Relaxed structures from a DFT study of interstitial Ni at the Si core of the basal 90° Shockley partial in SiC (P63mc)

They can include metastable forms and reference structures, such as a clean host or a free molecule. Learned potentials proposed many of the starting structures, and made any amorphous part.

The defect in the dipole's cell (C448NiSi448, charge +1, net moment 1 μB), relaxed in r2SCAN:
897
Lattice="19.5527 -20.1928 -1.5565 17.7566 20.1928 1.5522 0 0 12.3107" pbc="T T T"
Si 8.974 -2.386 -0.185
C 8.889 -5.503 -0.063
C 17.581 -17.965 -0.012
Si 19.374 -17.342 -0.008
C 19.456 -15.449 -0.01
Si 15.942 -14.793 -0.01
Si 21.245 -14.825 -0.011
C 15.971 -12.904 -0.011
C 21.284 -12.922 -0.013
Si 14.207 -12.272 -0.011
Si 19.513 -12.288 -0.012
Si 24.853 -12.313 -0.02
C 14.205 -10.4 -0.012
C 19.521 -10.396 -0.011
C 24.865 -10.4 -0.015
Si 12.429 -9.787 -0.014
Si 17.742 -9.765 -0.011
Si 23.084 -9.76 -0.012
Si 28.434 -9.766 -0.017
C 12.411 -7.915 -0.019
C 17.72 -7.873 -0.01
C 23.076 -7.847 -0.01
C 28.443 -7.834 -0.011
Si 8.883 -7.351 -0.035
Si 14.17 -7.281 -0.012
Si 19.488 -7.243 -0.009
Si 24.858 -7.207 -0.008
Si 30.236 -7.211 -0.018
C 14.129 -5.405 -0.009
C 19.435 -5.352 -0.008
C 24.829 -5.292 -0.001
C 30.262 -5.291 -0.022
Si 10.644 -4.886 -0.019
Si 5.409 -4.811 -0.022
Si 15.873 -4.748 -0.006
Si 21.198 -4.71 -0.007
Si 32.085 -4.693 -0.012
Si 26.618 -4.628 0.03
C 10.653 -3.055 -0.009
C 5.491 -2.926 -0.019
C 15.773 -2.857 0.001
C 21.08 -2.813 -0.007
C 32.167 -2.785 -0.016
Si 13.986 -2.254 0.003
Si 3.791 -2.238 0.01
Si 19.259 -2.199 -0.004
Si 24.64 -2.121 0.022
Si 30.384 -2.112 -0.024
C 13.783 -0.366 0.027
C 19.051 -0.313 -0.001
C 36.012 -0.304 -0.005
C 26.563 -2.69 0.095
C 4.055 -0.346 0.071
Si 5.933 0.243 0.122
Si 11.989 0.229 0.07
Si 27.165 0.546 0.397
Si 9.405 0.204 1.201
C 8.072 -3.027 1.362
Si 25.069 0.539 1.416
C 8.968 2.095 1.412
C 20.233 -17.98 1.534
C 22.12 -15.467 1.529
C 16.807 -15.432 1.528
Si 23.921 -14.853 1.521
Si 18.587 -14.808 1.527
C 13.326 -12.881 1.528
C 18.623 -12.912 1.527
C 23.954 -12.941 1.521
Si 16.858 -12.28 1.527
Si 22.179 -12.297 1.525
C 11.549 -10.408 1.526
C 16.86 -10.397 1.527
C 22.191 -10.396 1.526
C 27.54 -10.412 1.521
Si 9.773 -9.804 1.524
Si 15.085 -9.775 1.527
Si 20.408 -9.764 1.528
Si 25.761 -9.76 1.524
C 9.765 -7.941 1.511
C 15.063 -7.892 1.526
C 20.391 -7.863 1.529
C 25.763 -7.836 1.529
Si 11.529 -7.323 1.526
Si 16.823 -7.256 1.529
Si 22.166 -7.23 1.529
Si 27.55 -7.196 1.532
C 6.257 -5.455 1.515
C 11.508 -5.463 1.529
C 16.771 -5.371 1.532
C 22.118 -5.332 1.531
C 27.558 -5.273 1.543
Si 8.029 -4.876 1.457
Si 13.241 -4.786 1.529
Si 18.524 -4.727 1.532
Si 23.89 -4.682 1.535
Si 29.387 -4.661 1.531
C 2.89 -2.871 1.541
C 13.167 -2.896 1.541
C 18.41 -2.833 1.535
C 23.773 -2.785 1.54
C 29.456 -2.761 1.533
Si 6.373 -2.358 1.526
Si 11.395 -2.31 1.526
Si 16.606 -2.217 1.542
Si 21.933 -2.177 1.535
Si 33.122 -2.175 1.528
C 21.684 -0.294 1.533
C 33.362 -0.281 1.504
Si 19.885 0.329 1.542
Si 35.166 0.337 1.526
Si 29.932 0.397 1.529
C 14.381 2.178 1.55
C 19.722 2.221 1.542
Si 5.183 2.796 1.544
Si 10.752 2.756 1.515
Si 16.15 2.822 1.545
Si 21.463 2.869 1.54
Si 31.863 2.897 1.546
C 5.249 4.696 1.535
C 10.688 4.659 1.53
C 16.067 4.712 1.542
C 21.394 4.751 1.545
C 31.922 4.781 1.544
Si 7.057 5.306 1.508
Si 12.469 5.315 1.539
Si 17.835 5.357 1.542
Si 28.427 5.463 1.549
C 7.078 7.228 1.526
C 12.444 7.226 1.54
C 17.798 7.251 1.543
C 23.117 7.286 1.547
C 28.426 7.325 1.543
Si 10.655 7.851 1.537
Si 16.012 7.87 1.542
Si 21.34 7.891 1.544
Si 26.651 7.921 1.549
C 10.658 9.77 1.54
C 16.007 9.764 1.543
C 21.328 9.767 1.542
C 26.644 9.779 1.538
Si 14.23 10.4 1.543
Si 19.557 10.398 1.543
Si 24.867 10.387 1.54
C 14.252 12.308 1.546
C 19.572 12.288 1.544
C 24.866 12.252 1.535
Si 16.042 12.929 1.546
Si 21.347 12.9 1.542
C 16.097 14.823 1.548
C 21.39 14.781 1.543
Si 17.894 15.45 1.549
Si 27.665 -2.098 1.608
C 11.155 -0.421 1.592
C 1.345 -0.317 1.551
C 16.39 -0.331 1.559
Si 3.154 0.302 1.568
Si 14.567 0.285 1.583
C 3.354 2.194 1.551
C 30.085 2.289 1.561
C 24.909 2.391 1.553
Si 26.661 2.999 1.605
C 26.664 4.851 1.575
Si 23.143 5.41 1.551
C 18.006 17.346 1.555
Si 16.26 17.994 1.552
C 28.16 -0.241 1.742
C 6.746 -0.523 1.758
C 8.277 -0.527 2.471
Si 8.808 -2.357 2.905
Si 8.882 -7.338 3.045
C 8.878 -5.479 3.02
Si 10.617 -4.83 3.049
Si 24.68 -2.123 3.046
C 24.401 -0.238 3.003
C 30.819 -0.249 3.02
Si 22.544 0.362 3.048
Si 7.942 2.718 2.971
C 7.955 4.641 3.025
C 17.576 -17.964 3.066
Si 19.37 -17.341 3.07
C 19.453 -15.448 3.067
Si 15.952 -14.78 3.067
Si 21.243 -14.823 3.066
C 15.977 -12.896 3.067
C 21.282 -12.921 3.064
Si 14.21 -12.274 3.068
Si 19.512 -12.288 3.066
Si 24.855 -12.315 3.057
C 14.207 -10.403 3.067
C 19.52 -10.396 3.067
C 24.867 -10.402 3.063
Si 12.432 -9.792 3.064
Si 17.742 -9.767 3.067
Si 23.084 -9.76 3.065
Si 28.434 -9.767 3.062
C 12.418 -7.925 3.059
C 17.719 -7.874 3.068
C 23.076 -7.847 3.067
C 28.444 -7.837 3.07
Si 14.173 -7.282 3.063
Si 19.488 -7.243 3.068
Si 24.858 -7.206 3.067
Si 30.237 -7.212 3.073
C 14.132 -5.406 3.064
C 19.434 -5.353 3.071
C 24.832 -5.292 3.069
C 30.265 -5.292 3.081
Si 5.41 -4.817 3.064
Si 15.872 -4.746 3.071
Si 21.197 -4.711 3.07
Si 32.091 -4.7 3.073
Si 26.622 -4.631 3.07
C 5.497 -2.94 3.072
C 10.575 -2.936 3.056
C 15.768 -2.853 3.078
C 21.079 -2.817 3.072
C 32.185 -2.803 3.078
C 26.571 -2.694 3.071
Si 3.786 -2.248 3.08
Si 13.977 -2.247 3.085
Si 19.259 -2.2 3.075
Si 30.418 -2.115 3.069
C 13.698 -0.366 3.14
C 3.973 -0.35 3.11
C 19.042 -0.316 3.074
C 36.002 -0.302 3.076
Si 5.767 0.24 3.146
Si 0.507 0.321 3.094
Si 17.241 0.312 3.086
Si 32.567 0.362 3.055
C 6.069 2.131 3.067
C 11.662 2.12 3.086
C 17.068 2.205 3.082
C 22.351 2.248 3.081
C 32.712 2.256 3.078
C 27.527 2.377 3.15
Si 2.49 2.83 3.093
Si 13.451 2.782 3.089
Si 18.82 2.845 3.078
Si 24.064 2.938 3.098
Si 34.489 2.872 3.078
Si 29.279 3.003 3.094
C 13.377 4.681 3.08
C 18.739 4.731 3.08
C 24.028 4.806 3.1
C 29.3 4.853 3.084
Si 9.759 5.277 3.064
Si 15.155 5.335 3.082
Si 20.496 5.377 3.082
Si 31.072 5.44 3.082
Si 25.78 5.452 3.106
C 9.758 7.206 3.074
C 15.122 7.238 3.081
C 20.462 7.264 3.082
C 25.769 7.315 3.091
Si 7.978 7.859 3.068
Si 13.333 7.859 3.081
Si 18.681 7.88 3.081
Si 23.992 7.909 3.085
Si 29.311 7.923 3.082
C 13.333 9.766 3.082
C 18.672 9.766 3.081
C 23.983 9.773 3.079
Si 11.554 10.415 3.08
Si 16.898 10.399 3.082
Si 22.21 10.393 3.08
C 11.57 12.341 3.083
C 16.919 12.297 3.084
C 22.217 12.272 3.08
Si 13.369 12.948 3.083
Si 18.7 12.918 3.083
Si 23.99 12.87 3.073
C 18.754 14.808 3.086
C 13.413 14.85 3.084
Si 20.54 15.428 3.084
Si 15.225 15.466 3.086
C 15.33 17.365 3.088
Si 18.914 17.979 3.094
Si 11.819 0.22 3.187
Si 27.877 0.565 3.442
Si 8.339 0.213 4.293
C 8.058 -3.006 4.496
Si 29.975 0.542 4.479
C 8.796 2.081 4.502
C 20.232 -17.979 4.607
Si 22.039 -17.36 4.61
C 22.12 -15.465 4.603
C 16.806 -15.434 4.606
Si 23.92 -14.851 4.596
Si 18.586 -14.809 4.607
C 13.323 -12.887 4.607
C 18.623 -12.913 4.606
C 23.953 -12.94 4.596
Si 16.858 -12.28 4.606
Si 22.179 -12.298 4.602
C 11.55 -10.408 4.603
C 16.86 -10.397 4.606
C 22.191 -10.396 4.604
C 27.539 -10.413 4.598
Si 9.773 -9.805 4.598
Si 15.085 -9.772 4.605
Si 20.409 -9.763 4.605
Si 25.761 -9.76 4.601
C 9.765 -7.943 4.584
C 15.062 -7.89 4.604
C 20.392 -7.861 4.607
C 25.761 -7.835 4.606
Si 11.528 -7.321 4.589
Si 16.823 -7.256 4.606
Si 22.169 -7.227 4.606
Si 27.547 -7.192 4.607
C 6.257 -5.461 4.597
C 11.507 -5.457 4.582
C 16.77 -5.371 4.609
C 22.125 -5.326 4.608
C 27.538 -5.258 4.616
Si 8.021 -4.867 4.556
Si 13.247 -4.797 4.603
Si 18.523 -4.728 4.61
Si 23.902 -4.674 4.606
Si 29.342 -4.616 4.606
C 2.892 -2.865 4.621
C 13.181 -2.918 4.613
C 18.408 -2.834 4.613
C 23.812 -2.765 4.604
C 29.339 -2.633 4.604
Si 11.414 -2.364 4.626
Si 6.377 -2.299 4.608
Si 16.607 -2.217 4.617
Si 21.946 -2.176 4.604
Si 33.134 -2.175 4.607
C 1.361 -0.317 4.641
C 16.403 -0.331 4.624
C 21.69 -0.294 4.579
C 33.361 -0.282 4.609
Si 14.592 0.287 4.64
Si 19.883 0.329 4.602
Si 35.163 0.338 4.618
Si 25.11 0.397 4.587
C 3.369 2.188 4.635
C 14.397 2.18 4.623
C 19.718 2.221 4.617
C 24.955 2.292 4.629
C 30.142 2.392 4.624
Si 10.682 2.684 4.598
Si 5.203 2.781 4.627
Si 16.158 2.825 4.621
Si 21.455 2.871 4.614
Si 31.896 2.94 4.618
C 10.655 4.619 4.609
C 5.256 4.686 4.615
C 16.071 4.714 4.619
C 21.391 4.754 4.62
C 26.662 4.839 4.649
C 31.941 4.81 4.62
Si 7.064 5.292 4.587
Si 12.451 5.295 4.616
Si 17.838 5.358 4.62
Si 23.136 5.425 4.624
Si 28.427 5.454 4.631
C 7.08 7.22 4.603
C 12.436 7.214 4.617
C 17.799 7.252 4.62
C 23.113 7.295 4.624
C 28.426 7.318 4.624
Si 10.653 7.851 4.613
Si 16.013 7.87 4.619
Si 21.337 7.895 4.621
Si 26.651 7.92 4.626
C 10.659 9.77 4.617
C 16.007 9.765 4.62
C 21.327 9.769 4.62
C 26.643 9.777 4.616
Si 14.23 10.403 4.62
Si 19.556 10.398 4.621
Si 24.868 10.388 4.617
C 14.252 12.31 4.622
C 19.571 12.287 4.622
C 24.867 12.257 4.612
Si 16.042 12.93 4.622
Si 21.346 12.899 4.62
C 16.097 14.824 4.624
C 21.389 14.779 4.621
Si 17.894 15.451 4.626
C 18.006 17.349 4.632
Si 16.257 17.994 4.629
Si 27.386 -2.083 4.656
C 6.594 -0.403 4.688
Si 3.182 0.297 4.667
Si 26.664 2.985 4.668
C 11.024 -0.534 4.836
C 26.875 -0.245 4.779
C 9.482 -0.555 5.513
Si 8.974 -2.386 5.97
C 17.581 -17.965 6.142
Si 19.374 -17.342 6.146
C 19.456 -15.449 6.145
Si 15.943 -14.792 6.144
Si 21.245 -14.825 6.144
C 15.971 -12.903 6.144
C 21.284 -12.922 6.142
Si 14.208 -12.27 6.144
Si 19.513 -12.288 6.143
Si 24.853 -12.314 6.135
C 14.205 -10.399 6.142
C 19.521 -10.396 6.144
C 24.865 -10.401 6.14
Si 12.43 -9.787 6.141
Si 17.742 -9.765 6.144
Si 23.083 -9.761 6.142
Si 28.434 -9.768 6.138
C 12.411 -7.915 6.136
C 17.72 -7.873 6.145
C 23.075 -7.849 6.145
C 28.444 -7.837 6.143
Si 8.883 -7.351 6.12
Si 14.17 -7.281 6.143
Si 19.488 -7.243 6.146
Si 24.856 -7.21 6.144
Si 30.238 -7.215 6.135
C 8.889 -5.503 6.092
C 14.129 -5.405 6.146
C 19.435 -5.352 6.147
C 24.828 -5.296 6.149
C 30.265 -5.297 6.13
Si 10.644 -4.886 6.136
Si 5.409 -4.811 6.134
Si 15.873 -4.748 6.149
Si 21.197 -4.71 6.145
Si 32.086 -4.694 6.141
C 10.653 -3.055 6.146
C 5.491 -2.926 6.136
C 21.081 -2.813 6.143
C 32.169 -2.785 6.136
Si 19.259 -2.199 6.149
Si 30.388 -2.112 6.122
C 24.234 -0.255 6.093
C 30.64 -0.214 6.089
Si 22.473 0.359 6.122
Si 32.504 0.374 6.127
C 11.688 2.121 6.141
Si 7.953 2.722 6.09
Si 24.057 2.955 6.141
C 7.958 4.644 6.125
Si 9.759 5.281 6.144
Si 7.978 7.859 6.145
Si 26.62 -4.648 6.17
C 15.772 -2.857 6.156
C 26.572 -2.722 6.219
Si 13.986 -2.254 6.158
Si 3.791 -2.238 6.166
Si 24.651 -2.125 6.171
C 13.783 -0.366 6.183
C 4.056 -0.346 6.226
C 19.053 -0.313 6.152
C 36.012 -0.304 6.15
Si 11.989 0.229 6.226
Si 0.502 0.323 6.168
Si 17.235 0.312 6.166
C 6.1 2.14 6.183
C 17.066 2.204 6.162
C 22.344 2.252 6.151
C 32.7 2.258 6.156
C 27.511 2.357 6.223
Si 13.463 2.794 6.153
Si 18.82 2.843 6.158
Si 34.486 2.87 6.158
Si 29.277 2.956 6.175
C 13.381 4.688 6.155
C 18.74 4.73 6.159
C 24.026 4.813 6.157
C 29.293 4.823 6.17
Si 15.158 5.338 6.156
Si 20.497 5.376 6.16
Si 31.067 5.43 6.16
Si 25.782 5.451 6.18
C 9.759 7.209 6.151
C 15.124 7.24 6.158
C 20.462 7.263 6.16
C 25.769 7.313 6.168
Si 13.334 7.858 6.155
Si 18.681 7.88 6.16
Si 23.992 7.908 6.163
Si 29.311 7.925 6.16
C 13.335 9.763 6.157
C 18.672 9.766 6.16
C 23.983 9.772 6.157
Si 11.557 10.41 6.157
Si 16.898 10.399 6.16
Si 22.21 10.393 6.158
C 11.576 12.328 6.16
C 16.919 12.298 6.161
C 22.217 12.271 6.157
Si 13.371 12.945 6.162
Si 18.7 12.919 6.161
Si 23.991 12.868 6.152
C 13.42 14.846 6.165
C 18.754 14.809 6.164
Si 20.54 15.43 6.163
Si 15.228 15.465 6.165
C 15.338 17.364 6.168
Si 18.915 17.98 6.175
Si 5.933 0.243 6.278
Si 27.228 0.542 6.452
Si 9.405 0.204 7.356
C 8.072 -3.027 7.518
Si 24.972 0.588 7.543
Si 8.029 -4.876 7.612
C 8.968 2.095 7.568
C 20.233 -17.98 7.689
C 22.12 -15.467 7.684
C 16.808 -15.431 7.683
Si 23.921 -14.853 7.677
Si 18.587 -14.807 7.683
C 13.328 -12.876 7.684
C 18.624 -12.912 7.682
C 23.954 -12.941 7.676
Si 16.858 -12.279 7.682
Si 22.179 -12.298 7.68
C 11.549 -10.408 7.682
C 16.86 -10.397 7.682
C 22.19 -10.396 7.682
C 27.54 -10.412 7.677
Si 9.773 -9.804 7.679
Si 15.085 -9.774 7.682
Si 20.408 -9.764 7.683
Si 25.76 -9.761 7.679
C 9.764 -7.941 7.666
C 15.063 -7.892 7.681
C 20.39 -7.864 7.685
C 25.762 -7.837 7.683
Si 11.529 -7.323 7.681
Si 16.823 -7.256 7.684
Si 22.165 -7.232 7.684
Si 27.55 -7.2 7.687
C 6.257 -5.455 7.671
C 11.508 -5.463 7.684
C 16.772 -5.371 7.687
C 22.116 -5.336 7.685
C 27.559 -5.276 7.696
Si 13.241 -4.786 7.685
Si 18.524 -4.727 7.687
Si 23.887 -4.692 7.683
Si 29.396 -4.678 7.685
C 2.89 -2.871 7.696
C 13.167 -2.896 7.697
C 18.411 -2.833 7.69
C 23.764 -2.793 7.683
C 29.482 -2.782 7.684
Si 6.373 -2.358 7.681
Si 11.395 -2.31 7.681
Si 16.606 -2.217 7.697
Si 21.925 -2.179 7.685
Si 27.701 -2.17 7.689
Si 33.122 -2.175 7.682
C 11.155 -0.421 7.747
C 1.346 -0.317 7.706
C 16.39 -0.331 7.714
C 21.691 -0.293 7.683
C 33.363 -0.281 7.657
Si 3.154 0.302 7.723
Si 14.567 0.285 7.738
Si 19.884 0.33 7.694
Si 35.167 0.337 7.68
Si 29.938 0.412 7.688
C 3.354 2.194 7.706
C 14.381 2.178 7.705
C 19.723 2.222 7.697
C 30.085 2.298 7.717
C 24.91 2.406 7.7
Si 5.183 2.796 7.699
Si 10.752 2.756 7.67
Si 16.151 2.822 7.701
Si 21.462 2.872 7.694
Si 31.867 2.901 7.7
C 5.249 4.696 7.69
C 10.688 4.659 7.685
C 16.067 4.712 7.697
C 21.395 4.752 7.7
C 26.666 4.848 7.728
C 31.923 4.784 7.699
Si 7.057 5.306 7.663
Si 12.469 5.315 7.694
Si 17.835 5.357 7.698
Si 23.143 5.411 7.706
Si 28.429 5.467 7.704
C 7.078 7.228 7.681
C 12.444 7.225 7.695
C 17.798 7.251 7.698
C 23.118 7.286 7.703
C 28.426 7.326 7.698
Si 10.655 7.851 7.692
Si 16.012 7.87 7.698
Si 21.34 7.891 7.699
Si 26.651 7.922 7.703
C 10.659 9.77 7.696
C 16.007 9.764 7.698
C 21.328 9.767 7.697
C 26.644 9.779 7.694
Si 14.23 10.4 7.698
Si 19.557 10.398 7.698
Si 24.867 10.387 7.695
C 14.252 12.308 7.701
C 19.572 12.287 7.699
C 24.866 12.252 7.69
Si 16.042 12.929 7.701
Si 21.347 12.9 7.697
C 16.097 14.823 7.704
C 21.39 14.781 7.698
Si 17.894 15.449 7.704
C 18.006 17.346 7.71
Si 16.26 17.994 7.707
C 28.168 -0.257 7.822
Si 26.671 2.999 7.762
C 6.746 -0.523 7.913
C 8.277 -0.527 8.627
Ni 26.352 -0.585 8.668
Si 8.808 -2.357 9.061
Si 7.942 2.718 9.126
C 17.576 -17.964 9.222
Si 19.37 -17.341 9.225
C 19.453 -15.448 9.223
Si 15.954 -14.778 9.223
Si 21.243 -14.823 9.221
C 15.978 -12.895 9.223
C 21.282 -12.921 9.22
Si 14.211 -12.272 9.225
Si 19.512 -12.289 9.221
Si 24.855 -12.315 9.213
C 14.207 -10.402 9.223
C 19.52 -10.397 9.222
C 24.867 -10.402 9.218
Si 12.432 -9.792 9.22
Si 17.741 -9.767 9.222
Si 23.084 -9.761 9.221
Si 28.434 -9.766 9.218
C 12.418 -7.925 9.215
C 17.719 -7.874 9.223
C 23.075 -7.848 9.223
C 28.443 -7.835 9.227
Si 8.882 -7.338 9.2
Si 14.173 -7.282 9.219
Si 19.487 -7.244 9.224
Si 24.857 -7.209 9.222
Si 30.238 -7.215 9.231
C 8.878 -5.479 9.175
C 14.132 -5.406 9.219
C 19.433 -5.353 9.226
C 24.829 -5.293 9.223
C 30.266 -5.297 9.24
Si 5.41 -4.817 9.22
Si 10.617 -4.83 9.204
Si 15.872 -4.746 9.226
Si 21.196 -4.713 9.225
Si 32.093 -4.701 9.229
Si 26.621 -4.641 9.223
C 5.497 -2.94 9.228
C 10.575 -2.936 9.211
C 15.769 -2.853 9.233
C 21.078 -2.817 9.226
C 32.185 -2.804 9.234
C 26.587 -2.705 9.242
Si 3.786 -2.248 9.236
Si 13.977 -2.247 9.241
Si 19.257 -2.2 9.23
Si 24.619 -2.174 9.212
Si 30.42 -2.118 9.227
C 19.044 -0.315 9.228
C 24.369 -0.253 9.193
C 36.002 -0.302 9.231
C 30.817 -0.249 9.172
Si 0.507 0.321 9.249
Si 17.242 0.312 9.241
Si 22.521 0.365 9.209
Si 32.571 0.363 9.207
C 6.069 2.131 9.222
C 11.662 2.12 9.241
C 17.069 2.205 9.237
C 22.352 2.248 9.236
C 32.712 2.257 9.233
Si 2.49 2.83 9.248
Si 13.451 2.782 9.245
Si 18.82 2.846 9.234
Si 34.491 2.873 9.232
C 7.955 4.641 9.181
C 13.377 4.681 9.235
C 18.74 4.731 9.236
C 29.307 4.867 9.24
Si 9.759 5.277 9.22
Si 15.155 5.335 9.237
Si 20.497 5.377 9.238
Si 31.078 5.447 9.238
C 9.758 7.206 9.229
C 15.122 7.238 9.237
C 20.462 7.264 9.238
C 25.77 7.314 9.246
Si 7.978 7.859 9.224
Si 13.333 7.859 9.236
Si 18.681 7.88 9.237
Si 23.993 7.909 9.241
Si 29.312 7.924 9.238
C 13.333 9.766 9.237
C 18.672 9.766 9.237
C 23.983 9.772 9.235
Si 11.554 10.415 9.235
Si 16.898 10.399 9.237
Si 22.21 10.393 9.236
C 11.57 12.34 9.239
C 16.919 12.297 9.239
C 22.217 12.272 9.235
Si 13.368 12.948 9.238
Si 18.7 12.918 9.239
Si 23.99 12.87 9.229
C 18.754 14.808 9.241
C 13.413 14.85 9.239
Si 20.54 15.428 9.24
Si 15.225 15.466 9.242
C 15.33 17.365 9.244
Si 18.913 17.979 9.25
C 13.698 -0.366 9.295
C 3.973 -0.35 9.265
Si 5.767 0.24 9.301
Si 11.819 0.22 9.342
C 27.545 2.414 9.315
Si 24.064 2.94 9.263
Si 29.297 3.026 9.253
C 24.03 4.804 9.256
Si 25.782 5.451 9.264
Si 27.919 0.642 9.672
Si 8.339 0.213 10.448
Si 30.007 0.545 10.643
C 9.765 -7.943 10.739
Si 11.528 -7.321 10.745
C 11.507 -5.457 10.737
Si 8.021 -4.867 10.711
C 8.058 -3.006 10.651
C 21.688 -0.294 10.741
C 8.796 2.081 10.658
Si 7.064 5.292 10.742
C 20.232 -17.978 10.763
Si 22.039 -17.36 10.766
C 22.12 -15.465 10.759
C 16.806 -15.434 10.762
Si 23.92 -14.851 10.752
Si 18.587 -14.809 10.763
C 13.323 -12.887 10.763
C 18.623 -12.913 10.761
C 23.953 -12.94 10.752
Si 16.858 -12.28 10.763
Si 22.179 -12.297 10.757
C 11.55 -10.408 10.759
C 16.86 -10.397 10.762
C 22.191 -10.396 10.759
C 27.539 -10.412 10.754
Si 9.773 -9.805 10.754
Si 15.085 -9.772 10.761
Si 20.408 -9.763 10.761
Si 25.761 -9.759 10.757
C 15.062 -7.89 10.76
C 20.392 -7.862 10.762
C 25.761 -7.833 10.762
Si 16.823 -7.256 10.762
Si 22.167 -7.229 10.762
Si 27.545 -7.187 10.766
C 6.257 -5.461 10.752
C 16.771 -5.371 10.764
C 22.122 -5.33 10.764
C 27.534 -5.245 10.776
Si 13.247 -4.797 10.759
Si 18.524 -4.728 10.765
Si 23.899 -4.686 10.769
Si 29.343 -4.615 10.763
C 2.892 -2.865 10.776
C 13.181 -2.917 10.768
C 18.409 -2.834 10.769
C 23.796 -2.781 10.774
C 29.344 -2.633 10.763
Si 11.414 -2.364 10.781
Si 6.377 -2.299 10.764
Si 16.608 -2.217 10.772
Si 21.935 -2.177 10.764
Si 33.133 -2.176 10.765
C 6.594 -0.403 10.843
C 1.361 -0.317 10.797
C 16.403 -0.331 10.779
C 33.361 -0.282 10.763
Si 3.181 0.297 10.822
Si 14.592 0.287 10.795
Si 19.881 0.33 10.76
Si 35.164 0.338 10.773
Si 25.094 0.406 10.797
C 3.369 2.188 10.79
C 14.397 2.18 10.778
C 19.718 2.221 10.772
C 24.959 2.292 10.789
C 30.15 2.397 10.781
Si 10.682 2.684 10.754
Si 5.203 2.781 10.783
Si 16.158 2.825 10.776
Si 21.456 2.87 10.776
Si 31.903 2.944 10.776
Si 26.669 2.991 10.842
C 10.655 4.619 10.765
C 5.256 4.686 10.77
C 16.071 4.714 10.775
C 21.392 4.752 10.776
C 26.662 4.843 10.808
C 31.944 4.813 10.775
Si 12.452 5.295 10.771
Si 17.838 5.358 10.775
Si 23.137 5.422 10.784
Si 28.428 5.457 10.79
C 7.08 7.22 10.759
C 12.436 7.215 10.772
C 17.799 7.252 10.775
C 23.114 7.293 10.779
C 28.426 7.321 10.78
Si 10.653 7.851 10.769
Si 16.013 7.87 10.775
Si 21.338 7.894 10.777
Si 26.651 7.92 10.782
C 10.658 9.77 10.773
C 16.007 9.765 10.775
C 21.327 9.768 10.775
C 26.643 9.777 10.771
Si 14.23 10.403 10.775
Si 19.556 10.398 10.776
Si 24.868 10.388 10.772
C 14.252 12.311 10.777
C 19.571 12.287 10.777
C 24.867 12.257 10.767
Si 16.042 12.93 10.778
Si 21.346 12.899 10.775
C 16.097 14.825 10.78
C 21.389 14.779 10.776
Si 17.894 15.451 10.781
C 18.005 17.349 10.787
Si 16.256 17.994 10.785
Si 27.405 -2.084 10.85
C 11.024 -0.534 10.991
C 26.894 -0.23 10.976
C 9.482 -0.555 11.668
C 30.649 -0.218 12.242
Si 7.953 2.722 12.245
C 24.223 -0.263 12.28
Si 0.502 0.323 12.323
Si 17.235 0.312 12.322
Si 22.478 0.353 12.293
Si 32.508 0.373 12.285
C 6.1 2.14 12.339
C 11.688 2.121 12.297
C 17.066 2.204 12.318
C 22.344 2.247 12.308
C 32.703 2.258 12.313
Si 13.463 2.794 12.308
Si 18.82 2.843 12.315
Si 24.059 2.943 12.315
Si 34.487 2.87 12.315
Si 29.273 2.953 12.337
C 7.958 4.644 12.28
C 13.382 4.688 12.31
C 18.739 4.73 12.315
C 24.026 4.807 12.315
C 29.294 4.823 12.325
Si 9.759 5.281 12.299
Si 15.158 5.338 12.312
Si 20.497 5.376 12.316
Si 31.067 5.43 12.316
Si 25.78 5.452 12.339
C 9.759 7.209 12.306
C 15.124 7.24 12.313
C 20.462 7.263 12.316
C 25.768 7.315 12.324
Si 7.978 7.859 12.301
Si 13.334 7.858 12.31
Si 18.681 7.88 12.315
Si 23.992 7.909 12.319
Si 29.312 7.925 12.316
C 13.334 9.764 12.312
C 18.672 9.766 12.315
C 23.983 9.773 12.312
Si 11.556 10.41 12.313
Si 16.898 10.399 12.315
Si 22.21 10.393 12.314
C 11.576 12.328 12.318
C 16.919 12.298 12.317
C 22.217 12.271 12.313
Si 13.371 12.945 12.318
Si 18.7 12.919 12.316
Si 23.991 12.868 12.308
C 13.419 14.846 12.322
C 18.754 14.809 12.319
Si 20.54 15.431 12.318
Si 15.228 15.465 12.321
C 15.337 17.364 12.324
Si 18.915 17.98 12.33
C 27.516 2.357 12.387
